Relaxed structures: Fm-3m NbC(100) on Fm-3m NdS(100)

8 cells of NbC(100) on 5 of NdS(100), with [010] along [01-3]; the film is strained by +1.3% and +1.3% in the plane and −0.2% along its normal. The learned potential PET-MAD placed the film on the substrate, for up to three pairs of terminations. DFT then relaxed up to 6 Å on each side of the interface, with the rest of the substrate held and the rest of the film rigid, and the same atoms of each slab alone.

The interface (48 C, 48 Nb, 25 Nd and 25 S atoms), relaxed in r2SCAN+rVV10:
146
Lattice="4.0555 8.111 0 -8.111 4.0555 0 0 0 40.32" pbc="T T F"
S -2.027 2.035 7.048
S -6.082 6.091 7.048
S -2.027 6.091 7.048
S 2.029 6.091 7.048
S -2.027 10.146 7.048
Nd 0 0.007 7.306
Nd -4.056 4.062 7.306
Nd 0 4.062 7.306
Nd -4.056 8.118 7.306
Nd 0 8.118 7.306
S 0 0.006 10.136
Nd -2.027 2.033 10.118
S -4.056 4.062 10.136
S 0 4.062 10.136
Nd -6.082 6.089 10.118
Nd -2.027 6.089 10.118
Nd 2.029 6.089 10.118
S -4.056 8.117 10.136
S 0 8.117 10.136
Nd -2.027 10.144 10.118
Nd 0 0 13.075
S -2.028 2.028 13.075
Nd -4.056 4.056 13.075
Nd 0 4.055 13.075
S -6.083 6.083 13.075
S -2.028 6.083 13.075
S 2.028 6.083 13.075
Nd -4.056 8.111 13.075
Nd 0 8.111 13.075
S -2.028 10.139 13.075
Nd -2.03 2.026 15.949
S 0.01 4.055 15.946
Nd -2.035 6.085 15.943
Nd 2.045 6.073 15.936
S -4.057 4.051 15.974
Nd -6.085 6.069 15.955
S -4.056 8.107 16.003
S 0.003 8.099 15.966
S 4.054 8.105 15.991
Nd -2.027 10.136 15.958
S 2.027 6.042 18.709
S -2.004 2.077 18.771
Nd -0.099 4.093 18.816
S -6.178 6.04 18.826
S -2.02 6.132 18.75
S -1.963 10.096 18.843
Nd 0.117 8.194 18.913
Nd -4.091 4.11 18.98
Nd -4.09 8.015 19.003
Nd -4.017 12.042 19.006
C -4.404 4.182 21.574
C -2.449 8.217 21.624
C 0.599 9.196 21.623
C -3.48 11.314 21.622
C -0.359 2.162 21.655
C -1.363 5.151 21.699
C -5.404 7.278 21.666
Nb -1.438 10.208 21.743
Nb -2.337 3.148 21.849
Nb -6.434 5.279 21.78
C 1.633 6.214 21.798
Nb 0.674 4.209 21.935
Nb -3.363 6.203 21.869
Nb -0.391 7.138 21.914
Nb 2.576 8.22 21.914
Nb -4.507 9.32 21.926
C -2.408 3.155 23.924
Nb -4.497 4.139 23.921
C -6.44 5.196 23.917
C -3.421 6.197 23.938
C -1.414 10.273 23.903
Nb -3.342 11.342 23.943
Nb -0.311 2.15 23.974
C 0.643 4.181 23.984
Nb -1.369 5.177 24.026
Nb -5.469 7.178 23.981
C -0.395 7.207 23.973
C 2.651 8.243 23.963
Nb -2.356 8.265 23.961
Nb 0.537 9.247 23.959
C -4.434 9.271 23.97
Nb 1.584 6.217 24.066
Nb -2.393 3.122 26.135
Nb -6.476 5.227 26.137
Nb -3.425 6.241 26.143
Nb -1.389 10.226 26.132
C -0.382 2.151 26.198
Nb 0.642 4.133 26.176
C -4.429 4.179 26.163
C -1.401 5.184 26.212
C 1.654 6.21 26.228
C -5.437 7.223 26.197
Nb -0.409 7.262 26.166
C -2.419 8.237 26.192
Nb 2.66 8.284 26.155
Nb -4.41 9.218 26.163
C 0.633 9.249 26.188
C -3.425 11.278 26.177
Nb -0.379 2.151 28.418
C -2.406 3.165 28.418
Nb -4.434 4.179 28.418
C 0.635 4.179 28.418
C -6.462 5.193 28.418
Nb -1.392 5.193 28.418
C -3.42 6.207 28.418
Nb 1.649 6.207 28.418
Nb -5.448 7.221 28.418
C -0.379 7.221 28.418
Nb -2.406 8.235 28.418
C 2.663 8.235 28.418
C -4.434 9.249 28.418
Nb 0.635 9.249 28.418
C -1.393 10.263 28.418
Nb -3.42 11.276 28.418
Nb -2.405 3.167 30.608
Nb 0.637 4.18 30.608
Nb -6.46 5.194 30.608
Nb -3.418 6.208 30.608
Nb -0.377 7.222 30.608
Nb 2.665 8.236 30.608
Nb -4.432 9.25 30.608
Nb -1.391 10.264 30.608
C -0.376 2.152 30.667
C -4.432 4.179 30.667
C -1.39 5.193 30.667
C 1.652 6.207 30.667
C -5.446 7.221 30.667
C -2.404 8.235 30.667
C 0.638 9.249 30.667
C -3.418 11.277 30.667
Nb -0.375 2.156 32.72
Nb -4.431 4.183 32.72
Nb -1.389 5.197 32.72
Nb 1.653 6.211 32.72
Nb -5.444 7.225 32.72
Nb -2.403 8.239 32.72
Nb 0.639 9.253 32.72
Nb -3.417 11.28 32.72
C -2.402 3.166 32.927
C 0.64 4.179 32.927
C -6.457 5.193 32.927
C -3.416 6.207 32.927
C -0.374 7.221 32.927
C 2.668 8.235 32.927
C -4.429 9.249 32.927
C -1.388 10.263 32.927

The strained slab of Fm-3m NbC(100) alone (48 C and 48 Nb atoms), relaxed in r2SCAN+rVV10:
96
Lattice="4.0555 8.111 0 -8.111 4.0555 0 0 0 25.6" pbc="T T F"
C -0.301 2.135 7.206
C -4.345 4.157 7.206
C -1.312 5.168 7.206
C 1.738 6.185 7.206
C -5.361 7.207 7.207
C -2.329 8.218 7.206
C 0.722 9.235 7.206
C -3.34 11.251 7.206
Nb -6.379 5.174 7.343
Nb -0.296 7.202 7.343
Nb -2.323 3.147 7.384
Nb 0.719 4.16 7.367
Nb -3.337 6.189 7.365
Nb 2.746 8.216 7.365
Nb -4.351 9.23 7.384
Nb -1.309 10.244 7.367
C -2.323 3.146 9.423
C 0.718 4.162 9.424
C -6.378 5.173 9.426
C -3.337 6.188 9.424
C -0.295 7.201 9.426
C 2.746 8.215 9.424
C -4.351 9.23 9.423
C -1.31 10.245 9.424
Nb -0.212 2.089 9.481
Nb -4.433 4.203 9.48
Nb -1.27 5.258 9.48
Nb 1.65 6.231 9.48
Nb -5.405 7.118 9.481
Nb -2.24 8.172 9.481
Nb 0.678 9.146 9.481
Nb -3.297 11.341 9.48
Nb -2.323 3.147 11.638
Nb 0.718 4.161 11.632
Nb -6.378 5.174 11.636
Nb -3.336 6.187 11.641
Nb -0.295 7.202 11.636
Nb 2.747 8.215 11.642
Nb -4.351 9.23 11.638
Nb -1.31 10.244 11.632
C -0.304 2.136 11.691
C -4.342 4.156 11.691
C -1.314 5.165 11.691
C 1.741 6.184 11.691
C -5.36 7.209 11.69
C -2.332 8.219 11.69
C 0.723 9.237 11.69
C -3.342 11.249 11.691
Nb -0.295 2.132 13.922
C -2.323 3.146 13.922
Nb -4.351 4.16 13.922
C 0.719 4.16 13.922
C -6.378 5.174 13.922
Nb -1.309 5.174 13.922
C -3.337 6.187 13.922
Nb 1.733 6.187 13.922
Nb -5.365 7.201 13.922
C -0.295 7.201 13.922
Nb -2.323 8.215 13.922
C 2.746 8.215 13.922
C -4.351 9.229 13.922
Nb 0.719 9.229 13.922
C -1.309 10.243 13.922
Nb -3.337 11.257 13.922
Nb -2.321 3.147 16.112
Nb 0.721 4.161 16.112
Nb -6.377 5.175 16.112
Nb -3.335 6.189 16.112
Nb -0.293 7.202 16.112
Nb 2.748 8.216 16.112
Nb -4.349 9.23 16.112
Nb -1.307 10.244 16.112
C -0.293 2.132 16.171
C -4.348 4.16 16.171
C -1.307 5.174 16.171
C 1.735 6.188 16.171
C -5.362 7.202 16.171
C -2.321 8.215 16.171
C 0.721 9.229 16.171
C -3.334 11.257 16.171
Nb -0.292 2.136 18.224
Nb -4.347 4.164 18.224
Nb -1.306 5.178 18.224
Nb 1.736 6.191 18.224
Nb -5.361 7.205 18.224
Nb -2.319 8.219 18.224
Nb 0.722 9.233 18.224
Nb -3.333 11.261 18.224
C -2.318 3.146 18.431
C 0.723 4.16 18.431
C -6.374 5.174 18.431
C -3.332 6.188 18.431
C -0.291 7.201 18.431
C 2.751 8.215 18.431
C -4.346 9.229 18.431
C -1.304 10.243 18.431
